Relaxed point defects in BaLu2S4 (Pnma)

Each is one defect in a periodic cell, named by the atoms that it adds and removes. Nearby atoms may have rearranged, and its site needn't be the most stable one. Unless it was free, the lattice is the bulk crystal's, which may come from another functional.

One interstitial Lu atom (Ba12Lu25S48, charge +2, atomic moments summing to 0.6 μB), relaxed in r2SCAN:
85
Lattice="0 -11.8769 0 -12.1688 0 0 0 0 -14.3009" pbc="T T T"
S -4.608 -10.875 -13.98
S -4.606 -6.946 -13.981
S -4.866 -2.967 -13.647
Lu -7.557 -2.987 -13.362
S -0.956 -10.858 -13.242
S -0.957 -6.959 -13.24
S -0.995 -2.972 -13.226
Lu -7.074 -10.781 -12.948
Lu -7.075 -7.037 -12.949
Lu -11.331 -8.908 -12.772
Lu -11.379 -4.976 -12.776
Lu -11.38 -0.965 -12.778
S -9.643 -10.901 -12.064
S -9.644 -6.919 -12.063
Ba -3.14 -8.907 -11.992
Ba -3.016 -5.058 -12.021
S -9.728 -2.97 -11.972
Ba -3.01 -0.879 -12.023
S -6.374 -8.904 -11.207
S -6.352 -5.355 -11.074
S -6.332 -0.55 -11.05
Lu -5.832 -2.951 -10.852
S -0.252 -8.907 -10.275
S -0.264 -4.97 -10.269
S -0.261 -0.972 -10.266
Ba -9.223 -8.909 -9.508
Ba -9.226 -4.988 -9.469
S -3.596 -2.971 -9.546
Ba -9.222 -0.947 -9.468
S -3.504 -10.815 -9.382
S -3.507 -6.997 -9.387
Lu -5.293 -8.906 -8.695
Lu -0.905 -10.866 -8.594
Lu -0.906 -6.95 -8.595
Lu -0.894 -2.972 -8.622
Lu -5.179 -5.197 -8.531
Lu -5.176 -0.733 -8.513
S -6.899 -2.964 -8.398
S -7.064 -10.85 -8.154
S -7.064 -6.961 -8.165
S -10.656 -10.884 -7.488
S -10.658 -6.936 -7.487
S -10.65 -2.969 -7.521
S -1.479 -4.93 -6.87
S -1.481 -1.011 -6.872
S -1.448 -8.908 -6.824
S -5.049 -8.911 -6.054
S -5.065 -4.937 -5.986
S -5.07 -1.001 -5.972
Lu -11.201 -8.912 -5.72
Lu -11.203 -4.949 -5.743
Lu -11.203 -0.991 -5.742
Lu -6.845 -2.972 -5.579
Lu -6.846 -10.856 -5.529
Lu -6.84 -6.958 -5.54
S -8.579 -4.945 -4.976
S -8.58 -0.999 -4.973
S -8.587 -8.906 -4.92
Ba -2.896 -10.887 -4.816
Ba -2.898 -6.932 -4.82
Ba -2.885 -2.972 -4.784
S -11.878 -10.906 -4.074
S -11.88 -6.915 -4.077
S -11.878 -2.97 -4.085
S -5.761 -10.913 -3.091
S -5.758 -6.911 -3.097
S -5.802 -2.973 -3.062
Ba -9.059 -2.973 -2.474
Ba -9.07 -10.872 -2.41
Ba -9.071 -6.951 -2.417
S -2.488 -8.909 -2.278
S -2.518 -4.932 -2.202
S -2.517 -1.012 -2.2
Lu -0.775 -10.894 -1.571
Lu -0.773 -6.93 -1.571
Lu -0.753 -2.973 -1.551
Lu -5.084 -8.913 -1.485
Lu -5.111 -4.968 -1.413
Lu -5.114 -0.982 -1.407
S -11.171 -8.91 -1.11
S -11.158 -4.945 -1.102
S -11.16 -0.998 -1.104
S -7.611 -5.101 -0.466
S -7.614 -0.858 -0.453
S -7.569 -8.911 -0.437

S in place of one Ba atom (Ba11Lu24S49, charge -2), loosely relaxed in r2SCAN:
84
Lattice="0 -11.8769 0 -12.1688 0 0 0 0 -14.3009" pbc="T T T"
S -4.651 -2.984 -13.964
S -4.669 -10.898 -13.944
S -4.675 -6.885 -13.938
S -1.026 -10.888 -13.255
S -0.993 -6.903 -13.216
S -1.013 -2.992 -13.237
Lu -7.072 -2.98 -12.859
Lu -7.069 -10.89 -12.818
Lu -11.424 -8.921 -12.788
Lu -7.079 -6.907 -12.846
Lu -11.397 -4.943 -12.767
Lu -11.435 -0.991 -12.767
S -9.694 -10.894 -12.074
S -9.69 -6.942 -12.071
S -9.681 -2.967 -12.063
Ba -3.167 -8.9 -12.028
Ba -3.18 -4.946 -11.978
Ba -3.17 -0.999 -12.006
S -6.42 -8.897 -11.186
S -6.413 -4.94 -11.184
S -6.416 -1.003 -11.187
S -0.31 -8.924 -10.316
S -0.307 -4.931 -10.295
S -0.333 -1.001 -10.291
S -3.626 -10.902 -9.481
Ba -9.276 -8.924 -9.472
S -3.613 -6.921 -9.457
Ba -9.247 -5.001 -9.522
Ba -9.254 -0.997 -9.521
S -3.614 -2.974 -9.433
Lu -5.307 -8.921 -8.687
Lu -5.309 -4.958 -8.675
Lu -5.326 -0.986 -8.678
Lu -1.041 -10.89 -8.596
Lu -0.985 -6.926 -8.642
Lu -1.022 -2.982 -8.611
S -7.095 -6.928 -8.256
S -7.106 -2.991 -8.258
S -7.105 -10.891 -8.231
S -10.685 -3.071 -7.584
S -10.751 -10.907 -7.529
S -10.724 -6.966 -7.482
S -1.553 -8.85 -7.017
S -1.47 -1.022 -6.894
S -1.527 -4.965 -6.831
S -5.116 -8.901 -6.088
S -5.114 -1.002 -6.088
S -5.074 -4.96 -6.047
Lu -11.197 -1.149 -5.903
Lu -11.376 -8.968 -5.701
Lu -11.251 -4.997 -5.741
Lu -6.786 -10.881 -5.567
Lu -6.87 -6.959 -5.624
Lu -6.853 -2.961 -5.628
S -8.632 -8.907 -4.956
S -8.606 -0.992 -4.951
S -8.618 -4.95 -4.938
Ba -2.932 -7.155 -4.765
Ba -2.933 -2.781 -4.794
S -1.098 -10.349 -4.204
S -11.366 -11.154 -4.074
S -11.891 -6.918 -4.051
S -11.883 -2.983 -4.093
S -5.833 -6.935 -3.093
S -5.825 -2.964 -3.102
S -5.853 -10.875 -3.048
Ba -9.043 -6.938 -2.382
Ba -9.04 -2.946 -2.378
S -2.532 -4.945 -2.266
Ba -8.92 -10.873 -2.235
S -2.54 -1.062 -2.073
S -2.613 -8.769 -1.867
Lu -0.879 -10.875 -1.646
Lu -0.795 -2.967 -1.568
Lu -0.803 -6.908 -1.542
Lu -5.144 -4.946 -1.455
Lu -5.139 -0.978 -1.456
Lu -5.182 -8.903 -1.414
S -11.2 -8.929 -1.139
S -11.166 -4.94 -1.095
S -11.194 -0.988 -1.087
S -7.613 -8.883 -0.269
S -7.602 -4.942 -0.34
S -7.58 -1.007 -0.296

S in place of one Ba atom (Ba11Lu24S49, charge -4), loosely relaxed in r2SCAN:
84
Lattice="0 -11.8769 0 -12.1688 0 0 0 0 -14.3009" pbc="T T T"
S -4.674 -10.901 -13.97
S -4.684 -6.895 -13.967
S -4.68 -3.018 -13.96
S -0.989 -10.89 -13.333
S -0.926 -6.857 -13.153
S -0.935 -3.035 -13.161
Lu -7.085 -10.89 -12.891
Lu -7.069 -6.916 -12.896
Lu -7.072 -2.996 -12.883
Lu -11.416 -8.936 -12.821
Lu -11.416 -0.96 -12.822
Lu -11.335 -4.947 -12.708
S -9.673 -10.887 -12.07
Ba -3.107 -8.9 -12.132
Ba -3.106 -1.004 -12.112
S -9.649 -6.949 -12.043
Ba -3.159 -4.956 -11.996
S -9.651 -2.951 -12.034
S -6.399 -8.91 -11.245
S -6.402 -4.956 -11.205
S -6.398 -0.993 -11.241
S -0.287 -8.894 -10.304
S -0.288 -1.004 -10.303
S -0.263 -4.946 -10.236
S -3.579 -10.888 -9.54
Ba -9.243 -8.896 -9.507
S -3.576 -6.94 -9.485
Ba -9.227 -4.952 -9.484
S -3.579 -2.966 -9.483
Ba -9.244 -1.004 -9.507
Lu -5.295 -8.926 -8.764
Lu -5.294 -0.974 -8.762
Lu -5.264 -4.953 -8.69
Lu -0.986 -10.887 -8.618
Lu -0.981 -6.921 -8.566
Lu -0.984 -2.977 -8.566
S -7.085 -10.891 -8.284
S -7.068 -6.913 -8.299
S -7.065 -2.99 -8.3
S -10.671 -10.888 -7.566
S -10.681 -6.902 -7.505
S -10.682 -3.002 -7.508
S -1.418 -8.92 -6.925
S -1.418 -0.976 -6.921
S -1.512 -4.948 -6.812
S -5.128 -8.901 -6.183
S -5.126 -1.002 -6.18
S -5.033 -4.953 -6.08
Lu -11.186 -8.934 -5.764
Lu -11.181 -0.972 -5.769
Lu -6.797 -6.923 -5.664
Lu -11.274 -4.952 -5.721
Lu -6.796 -2.985 -5.664
Lu -6.759 -10.89 -5.584
S -8.569 -8.886 -4.999
S -8.589 -4.952 -4.956
S -8.569 -1.021 -5.006
Ba -2.87 -7.61 -4.559
Ba -2.876 -2.293 -4.57
S -11.645 -10.897 -4.111
S -11.854 -6.965 -4.057
S -11.859 -2.936 -4.062
S -2.912 -10.799 -3.851
S -5.779 -6.974 -3.121
S -5.782 -2.95 -3.119
S -6.174 -10.929 -3.007
Ba -8.998 -6.965 -2.411
Ba -9.001 -2.938 -2.414
Ba -9.146 -10.892 -2.324
S -2.461 -4.95 -2.261
Lu -1.191 -10.868 -2.006
S -2.536 -1.282 -1.567
Lu -5.127 -9.008 -1.518
S -2.525 -8.589 -1.5
Lu -0.688 -6.848 -1.486
Lu -5.06 -4.964 -1.488
Lu -0.697 -3.041 -1.492
Lu -5.158 -0.951 -1.473
S -11.193 -8.884 -1.133
S -11.193 -1.019 -1.13
S -11.036 -4.943 -1.035
S -7.557 -4.952 -0.397
S -7.575 -8.897 -0.339
S -7.598 -1.019 -0.319

S in place of one Ba atom (Ba11Lu24S49, charge -1, atomic moments summing to 0.7 μB), loosely relaxed in r2SCAN:
84
Lattice="0 -11.8769 0 -12.1688 0 0 0 0 -14.3009" pbc="T T T"
S -4.649 -10.892 -13.961
S -4.638 -6.933 -13.98
S -4.64 -2.991 -13.972
S -1.02 -10.898 -13.21
S -0.995 -6.922 -13.224
S -1.001 -2.992 -13.235
Lu -7.065 -6.924 -12.853
Lu -7.061 -2.986 -12.866
Lu -7.064 -10.9 -12.833
Lu -11.399 -8.915 -12.78
Lu -11.394 -4.952 -12.762
Lu -11.406 -1.007 -12.757
S -9.683 -10.897 -12.074
S -9.676 -6.944 -12.072
S -9.673 -2.979 -12.066
Ba -3.173 -8.911 -11.989
Ba -3.174 -4.957 -11.982
Ba -3.177 -1.011 -11.996
S -6.407 -8.908 -11.194
S -6.391 -4.955 -11.199
S -6.407 -1.006 -11.195
S -0.299 -8.926 -10.303
S -0.301 -4.938 -10.284
S -0.317 -1.006 -10.287
S -3.613 -10.906 -9.467
Ba -9.262 -8.929 -9.476
Ba -9.232 -4.989 -9.526
Ba -9.244 -0.992 -9.518
S -3.601 -6.928 -9.438
S -3.604 -2.978 -9.429
Lu -5.306 -8.926 -8.685
Lu -5.307 -4.957 -8.68
Lu -5.318 -0.988 -8.68
Lu -1.025 -10.906 -8.599
Lu -0.984 -6.923 -8.642
Lu -1.021 -2.976 -8.601
S -7.093 -6.93 -8.261
S -7.106 -2.991 -8.261
S -7.101 -10.892 -8.237
S -10.684 -3.052 -7.565
S -10.741 -10.903 -7.492
S -10.712 -6.947 -7.492
S -1.53 -8.877 -6.986
S -1.468 -1.008 -6.872
S -1.522 -4.961 -6.828
S -5.115 -8.897 -6.084
S -5.087 -4.948 -6.052
S -5.126 -1 -6.087
Lu -11.197 -1.147 -5.886
Lu -11.329 -8.895 -5.735
Lu -11.243 -4.98 -5.733
Lu -6.787 -10.876 -5.578
Lu -6.875 -6.953 -5.627
Lu -6.865 -2.955 -5.627
S -8.641 -8.91 -4.944
S -8.619 -4.946 -4.932
S -8.643 -0.967 -4.926
Ba -2.949 -7.085 -4.811
Ba -2.947 -2.779 -4.802
S -1.282 -10.193 -4.193
S -11.601 -11.059 -4.055
S -11.888 -6.914 -4.05
S -11.879 -2.975 -4.084
S -5.865 -10.893 -3.06
S -5.823 -6.939 -3.103
S -5.823 -2.969 -3.104
Ba -9.034 -6.94 -2.377
Ba -9.027 -2.958 -2.371
Ba -8.948 -10.879 -2.274
S -2.522 -4.955 -2.274
S -2.538 -1.069 -2.085
S -2.562 -8.818 -1.97
Lu -0.795 -2.984 -1.568
Lu -0.902 -10.944 -1.521
Lu -0.773 -6.89 -1.542
Lu -5.135 -4.952 -1.462
Lu -5.149 -0.987 -1.453
Lu -5.207 -8.93 -1.445
S -11.222 -8.954 -1.14
S -11.155 -4.943 -1.091
S -11.192 -0.983 -1.096
S -7.61 -8.897 -0.296
S -7.584 -4.958 -0.342
S -7.588 -1.008 -0.306

S in place of one Ba atom (Ba11Lu24S49, charge -3, atomic moments summing to 0.6 μB), loosely relaxed in r2SCAN:
84
Lattice="0 -11.8769 0 -12.1688 0 0 0 0 -14.3009" pbc="T T T"
S -4.699 -10.893 -13.933
S -4.686 -6.884 -13.934
S -4.684 -3.018 -13.934
S -1.011 -10.89 -13.345
S -0.964 -6.885 -13.195
S -0.969 -3.014 -13.195
Lu -7.104 -10.887 -12.853
Lu -7.09 -6.906 -12.862
Lu -7.089 -2.993 -12.86
Lu -11.428 -8.941 -12.824
Lu -11.431 -0.959 -12.825
Lu -11.373 -4.947 -12.732
S -9.695 -10.89 -12.056
Ba -3.13 -8.91 -12.071
S -9.678 -6.941 -12.052
S -9.679 -2.958 -12.05
Ba -3.13 -0.995 -12.064
Ba -3.161 -4.953 -11.968
S -6.412 -8.9 -11.214
S -6.41 -4.95 -11.184
S -6.411 -0.996 -11.215
S -0.297 -8.902 -10.311
S -0.275 -4.95 -10.255
S -0.297 -1.001 -10.31
S -3.59 -10.891 -9.5
Ba -9.243 -8.897 -9.503
S -3.586 -6.934 -9.453
Ba -9.224 -4.952 -9.486
Ba -9.243 -1.006 -9.504
S -3.586 -2.972 -9.45
Lu -5.298 -8.922 -8.723
Lu -5.277 -4.953 -8.667
Lu -5.299 -0.981 -8.722
Lu -0.993 -10.89 -8.607
Lu -0.981 -6.924 -8.586
Lu -0.981 -2.98 -8.586
S -7.083 -10.891 -8.251
S -7.069 -6.913 -8.26
S -7.069 -2.99 -8.26
S -10.675 -10.891 -7.562
S -10.678 -6.898 -7.51
S -10.678 -3.007 -7.511
S -1.422 -8.897 -6.938
S -1.424 -1.007 -6.935
S -1.509 -4.953 -6.796
S -5.109 -8.897 -6.137
S -5.105 -1.006 -6.136
S -5.026 -4.954 -6.042
Lu -11.187 -8.918 -5.784
Lu -11.188 -0.988 -5.785
Lu -11.252 -4.953 -5.722
Lu -6.738 -10.891 -5.585
Lu -6.811 -6.924 -5.629
Lu -6.81 -2.978 -5.63
S -8.557 -8.903 -4.97
S -8.558 -0.998 -4.972
S -8.592 -4.95 -4.94
Ba -2.882 -7.388 -4.667
Ba -2.885 -2.527 -4.672
S -2.421 -10.865 -4.193
S -11.621 -10.893 -4.128
S -11.862 -6.962 -4.069
S -11.864 -2.943 -4.069
S -5.804 -6.952 -3.099
S -5.803 -2.955 -3.099
S -5.861 -10.892 -3.043
Ba -9.04 -10.889 -2.367
Ba -9.025 -6.949 -2.402
Ba -9.025 -2.949 -2.403
S -2.489 -4.951 -2.273
Lu -1.034 -10.888 -1.941
S -2.577 -8.695 -1.692
S -2.576 -1.208 -1.713
Lu -0.738 -6.892 -1.52
Lu -5.096 -4.952 -1.466
Lu -0.738 -3.012 -1.519
Lu -5.187 -8.918 -1.409
Lu -5.185 -0.987 -1.41
S -11.207 -8.923 -1.153
S -11.206 -0.982 -1.153
S -11.101 -4.952 -1.065
S -7.582 -4.949 -0.37
S -7.628 -8.892 -0.308
S -7.625 -1.008 -0.308

S in place of one Lu atom (Ba12Lu23S49, charge +1), loosely relaxed in r2SCAN:
84
Lattice="0 -11.8769 0 -12.1688 0 0 0 0 -14.3009" pbc="T T T"
S -4.612 -6.934 -13.97
S -4.612 -2.967 -13.969
S -4.795 -10.891 -13.762
S -1.028 -10.889 -13.221
S -0.966 -6.925 -13.199
S -0.965 -2.97 -13.199
Lu -7.098 -6.926 -12.968
Lu -7.095 -2.977 -12.96
Lu -11.339 -8.941 -12.739
Lu -11.371 -4.948 -12.741
Lu -11.333 -0.955 -12.738
S -6.624 -10.897 -12.601
S -9.717 -10.885 -11.991
S -9.639 -6.933 -12.026
Ba -3.138 -4.948 -11.996
S -9.638 -2.967 -12.027
Ba -3.059 -8.874 -11.95
Ba -3.056 -1.032 -11.947
S -6.357 -9.174 -11.337
S -6.388 -4.951 -11.256
S -6.356 -0.727 -11.335
S -0.305 -8.906 -10.244
S -0.297 -4.949 -10.246
S -0.305 -0.99 -10.244
Ba -9.28 -8.938 -9.479
Ba -9.238 -4.947 -9.483
Ba -9.285 -0.961 -9.479
S -3.56 -10.889 -9.416
S -3.599 -6.954 -9.434
S -3.598 -2.945 -9.435
Lu -5.301 -4.946 -8.779
Lu -0.951 -10.887 -8.573
Lu -5.233 -8.951 -8.602
Lu -0.971 -6.93 -8.594
Lu -0.971 -2.967 -8.595
Lu -5.229 -0.948 -8.598
S -7.041 -6.996 -8.342
S -7.043 -2.898 -8.342
S -7.047 -10.89 -8.225
S -10.693 -10.887 -7.456
S -10.703 -6.93 -7.476
S -10.705 -2.967 -7.475
S -1.506 -8.906 -6.815
S -1.507 -4.947 -6.835
S -1.503 -0.991 -6.816
S -5.113 -4.947 -6.143
S -5.077 -8.914 -6.029
S -5.078 -0.983 -6.026
Lu -11.229 -8.905 -5.694
Lu -6.882 -6.924 -5.661
Lu -11.239 -4.949 -5.711
Lu -6.884 -2.973 -5.663
Lu -11.227 -0.991 -5.692
Lu -6.886 -10.885 -5.564
S -8.6 -4.948 -4.982
S -8.596 -8.903 -4.919
S -8.594 -0.99 -4.921
Ba -2.914 -10.889 -4.762
Ba -2.934 -6.914 -4.803
Ba -2.932 -2.979 -4.801
S -11.88 -10.886 -4.032
S -11.905 -6.927 -4.041
S -11.903 -2.969 -4.04
S -5.795 -6.888 -3.154
S -5.798 -3.012 -3.154
S -5.785 -10.889 -3.073
Ba -9.047 -6.919 -2.379
Ba -9.041 -2.97 -2.379
Ba -8.986 -10.888 -2.232
S -2.557 -8.927 -2.158
S -2.512 -4.95 -2.229
S -2.557 -0.97 -2.155
Lu -0.764 -10.887 -1.545
Lu -5.214 -8.822 -1.488
Lu -0.786 -6.936 -1.525
Lu -5.101 -4.949 -1.451
Lu -0.786 -2.964 -1.525
Lu -5.212 -1.075 -1.486
S -11.178 -8.905 -1.077
S -11.179 -4.948 -1.076
S -11.178 -0.994 -1.077
S -7.568 -8.835 -0.375
S -7.574 -4.946 -0.361
S -7.563 -1.053 -0.359

S in place of one Lu atom (Ba12Lu23S49, charge -1), loosely relaxed in r2SCAN:
84
Lattice="0 -11.8769 0 -12.1688 0 0 0 0 -14.3009" pbc="T T T"
S -4.617 -6.94 -13.956
S -4.61 -10.893 -13.927
S -4.612 -2.958 -13.947
S -0.972 -10.894 -13.23
S -0.973 -6.936 -13.198
S -0.979 -2.96 -13.202
Lu -7.071 -10.902 -12.885
Lu -7.051 -6.923 -12.859
Lu -11.366 -8.921 -12.763
Lu -7.036 -2.943 -12.831
Lu -11.363 -0.984 -12.758
Lu -11.379 -4.942 -12.729
S -9.658 -10.889 -12.001
Ba -3.111 -8.923 -12.015
S -9.657 -6.937 -12.037
Ba -3.146 -4.957 -12.003
S -9.653 -2.962 -12.016
Ba -3.134 -0.985 -11.981
S -6.401 -8.927 -11.192
S -6.379 -4.955 -11.185
S -6.408 -0.943 -11.131
S -0.282 -8.922 -10.253
S -0.286 -4.967 -10.252
S -0.274 -0.989 -10.25
Ba -9.233 -4.964 -9.474
S -3.544 -3.037 -9.47
S -3.548 -10.892 -9.415
Ba -9.259 -8.908 -9.444
S -3.563 -6.915 -9.446
Ba -9.238 -0.995 -9.423
Lu -5.237 -8.845 -8.846
Lu -5.311 -4.958 -8.675
Lu -5.178 -1.111 -8.676
Lu -0.942 -10.899 -8.561
Lu -0.962 -6.95 -8.587
Lu -0.953 -2.977 -8.593
S -7.077 -2.994 -8.251
S -6.914 -10.885 -8.169
S -7.083 -6.961 -8.236
S -10.717 -6.929 -7.477
S -10.701 -2.997 -7.491
S -10.668 -10.862 -7.447
S -1.556 -8.908 -6.816
S -1.503 -4.974 -6.844
S -1.455 -1.013 -6.834
S -5.186 -8.926 -6.15
S -4.902 -1.296 -6.159
S -6.636 -10.447 -6.14
S -5.122 -5.037 -6.053
Lu -11.23 -4.95 -5.697
Lu -11.171 -1.011 -5.681
Lu -11.247 -8.875 -5.647
Lu -7.023 -6.889 -5.554
Lu -6.854 -2.911 -5.589
Ba -3.085 -10.983 -4.85
S -8.632 -4.902 -4.9
S -8.657 -1.116 -4.918
Ba -2.961 -6.943 -4.753
Ba -2.906 -3.056 -4.782
S -8.842 -8.594 -4.727
S -11.928 -10.904 -4.07
S -12.007 -6.876 -4.036
S -11.914 -2.99 -4.037
S -5.716 -10.88 -3.064
S -5.806 -6.937 -3.096
S -5.789 -2.985 -3.078
Ba -8.884 -10.872 -2.606
Ba -9.024 -2.948 -2.355
Ba -9.061 -6.875 -2.252
S -2.514 -8.922 -2.225
S -2.531 -4.965 -2.158
S -2.507 -0.993 -2.221
Lu -0.749 -10.893 -1.583
Lu -0.789 -6.95 -1.53
Lu -0.782 -2.952 -1.54
Lu -5.128 -0.96 -1.456
Lu -5.14 -8.944 -1.447
Lu -5.148 -4.95 -1.429
S -11.156 -8.922 -1.093
S -11.198 -4.934 -1.057
S -11.149 -0.98 -1.091
S -7.581 -8.913 -0.314
S -7.568 -4.922 -0.279
S -7.572 -0.985 -0.319

S in place of one Lu atom (Ba12Lu23S49, charge -3), loosely relaxed in r2SCAN:
84
Lattice="0 -11.8769 0 -12.1688 0 0 0 0 -14.3009" pbc="T T T"
S -4.602 -3.011 -13.955
S -4.595 -10.916 -13.878
S -4.607 -6.951 -13.941
S -1.011 -10.907 -13.23
S -1.009 -6.96 -13.182
S -1.007 -2.973 -13.206
Lu -7.053 -6.962 -12.868
Lu -7.049 -2.998 -12.886
Lu -7.06 -10.931 -12.845
Lu -11.405 -0.996 -12.76
Lu -11.403 -8.944 -12.75
Lu -11.42 -4.966 -12.72
S -9.684 -10.913 -12.051
S -9.683 -6.95 -12.06
S -9.682 -3 -12.083
Ba -3.19 -8.938 -11.894
Ba -3.181 -4.97 -11.949
Ba -3.18 -1.022 -11.925
S -6.354 -1.086 -11.266
S -6.395 -8.903 -11.23
S -6.411 -4.975 -11.207
S -0.315 -8.933 -10.255
S -0.327 -0.987 -10.253
S -0.318 -4.959 -10.246
Ba -9.27 -8.951 -9.459
S -3.606 -6.953 -9.457
Ba -9.249 -4.98 -9.479
Ba -9.282 -1.061 -9.492
S -3.595 -3.006 -9.419
S -3.599 -10.923 -9.349
Lu -5.505 -9.061 -8.653
Lu -5.301 -4.998 -8.67
Lu -5.38 -1.012 -8.664
S -7.194 -11.036 -8.595
Lu -1.025 -6.949 -8.583
Lu -1.006 -2.966 -8.583
Lu -0.977 -10.889 -8.542
S -7.119 -3.035 -8.251
S -7.112 -6.926 -8.244
S -10.711 -10.906 -7.458
S -10.734 -6.924 -7.495
S -10.735 -3.004 -7.486
S -1.446 -8.888 -6.807
S -1.484 -4.947 -6.829
S -1.479 -1.003 -6.814
S -4.421 -8.537 -6.364
S -5.04 -1.132 -6.123
S -6.226 -9.487 -6.006
S -5.112 -4.952 -6.046
Lu -11.209 -8.896 -5.666
Lu -11.175 -4.966 -5.699
Lu -11.178 -1.019 -5.677
Lu -6.853 -7.023 -5.583
Lu -6.874 -2.908 -5.601
Ba -3.153 -10.903 -4.87
S -8.589 -4.977 -4.906
S -8.707 -1.17 -4.857
Ba -2.974 -2.958 -4.819
S -8.841 -8.684 -4.742
Ba -2.814 -6.765 -4.65
S -11.93 -10.907 -4.063
S -11.92 -6.884 -3.998
S -11.942 -3.019 -4.04
S -5.726 -6.983 -3.094
S -5.782 -2.997 -3.065
S -5.688 -10.919 -2.975
Ba -8.857 -10.91 -2.612
Ba -9.027 -2.99 -2.364
Ba -9.036 -6.916 -2.317
S -2.487 -8.917 -2.215
S -2.499 -0.997 -2.217
S -2.505 -4.943 -2.104
Lu -0.747 -10.9 -1.588
Lu -0.758 -6.965 -1.498
Lu -0.774 -2.954 -1.544
Lu -5.11 -8.976 -1.405
Lu -5.135 -4.978 -1.428
Lu -5.117 -0.988 -1.413
S -11.143 -8.936 -1.073
S -11.146 -0.993 -1.083
S -11.187 -4.954 -1.041
S -7.572 -8.944 -0.329
S -7.564 -4.979 -0.332
S -7.578 -1.008 -0.338

S in place of one Lu atom (Ba12Lu23S49, charge -2, atomic moments summing to 0.7 μB), loosely relaxed in r2SCAN:
84
Lattice="0 -11.8769 0 -12.1688 0 0 0 0 -14.3009" pbc="T T T"
S -4.603 -6.941 -13.972
S -4.599 -2.996 -13.956
S -4.596 -10.911 -13.901
S -0.985 -10.907 -13.219
S -0.986 -6.948 -13.188
S -0.988 -2.974 -13.197
Lu -7.059 -10.914 -12.873
Lu -7.042 -6.935 -12.884
Lu -7.028 -2.969 -12.854
Lu -11.383 -8.934 -12.747
Lu -11.392 -4.956 -12.724
Lu -11.376 -0.999 -12.748
S -9.662 -6.945 -12.054
S -9.663 -10.901 -12.022
Ba -3.151 -8.926 -11.962
Ba -3.167 -4.968 -11.972
S -9.657 -2.984 -12.044
Ba -3.161 -1.011 -11.952
S -6.383 -8.895 -11.255
S -6.388 -4.965 -11.2
S -6.379 -1.012 -11.205
S -0.298 -8.934 -10.245
S -0.305 -4.97 -10.25
S -0.296 -0.995 -10.249
Ba -9.259 -8.925 -9.456
Ba -9.235 -4.969 -9.474
S -3.564 -10.905 -9.412
S -3.597 -6.948 -9.441
S -3.572 -3.006 -9.434
Ba -9.243 -1.015 -9.449
Lu -5.386 -8.957 -8.784
Lu -5.301 -4.964 -8.671
Lu -0.972 -10.909 -8.558
Lu -1.002 -6.953 -8.589
Lu -0.98 -2.978 -8.59
Lu -5.281 -1.025 -8.642
S -7.057 -10.944 -8.463
S -7.081 -6.923 -8.262
S -7.091 -2.999 -8.245
S -10.733 -6.943 -7.483
S -10.717 -3.01 -7.492
S -10.702 -10.879 -7.447
S -1.537 -8.909 -6.808
S -1.491 -4.966 -6.834
S -1.473 -1.022 -6.827
S -4.7 -8.871 -6.237
S -5.013 -1.11 -6.104
S -6.634 -9.585 -6.017
S -5.132 -4.992 -6.046
Lu -11.278 -8.897 -5.662
Lu -11.197 -4.968 -5.697
Lu -11.176 -1.031 -5.684
Lu -6.945 -6.983 -5.595
Lu -6.862 -2.882 -5.594
S -8.597 -4.961 -4.922
S -8.701 -1.154 -4.873
Ba -3.011 -10.993 -4.78
Ba -2.965 -3.003 -4.822
S -8.9 -8.648 -4.687
Ba -2.915 -6.874 -4.726
S -11.923 -10.925 -4.058
S -11.975 -6.885 -4.02
S -11.941 -3.015 -4.041
S -5.776 -6.977 -3.112
S -5.781 -2.99 -3.079
S -5.673 -10.916 -3.021
Ba -8.853 -10.908 -2.598
Ba -9.023 -2.983 -2.366
Ba -9.046 -6.891 -2.269
S -2.485 -8.928 -2.209
S -2.516 -4.96 -2.165
S -2.494 -1.017 -2.191
Lu -0.733 -10.911 -1.562
Lu -0.779 -6.96 -1.516
Lu -0.774 -2.968 -1.536
Lu -5.114 -8.976 -1.436
Lu -5.134 -4.967 -1.446
Lu -5.116 -0.979 -1.43
S -11.149 -8.933 -1.076
S -11.137 -1.001 -1.078
S -11.189 -4.953 -1.048
S -7.568 -8.93 -0.337
S -7.557 -4.943 -0.315
S -7.569 -1.002 -0.33
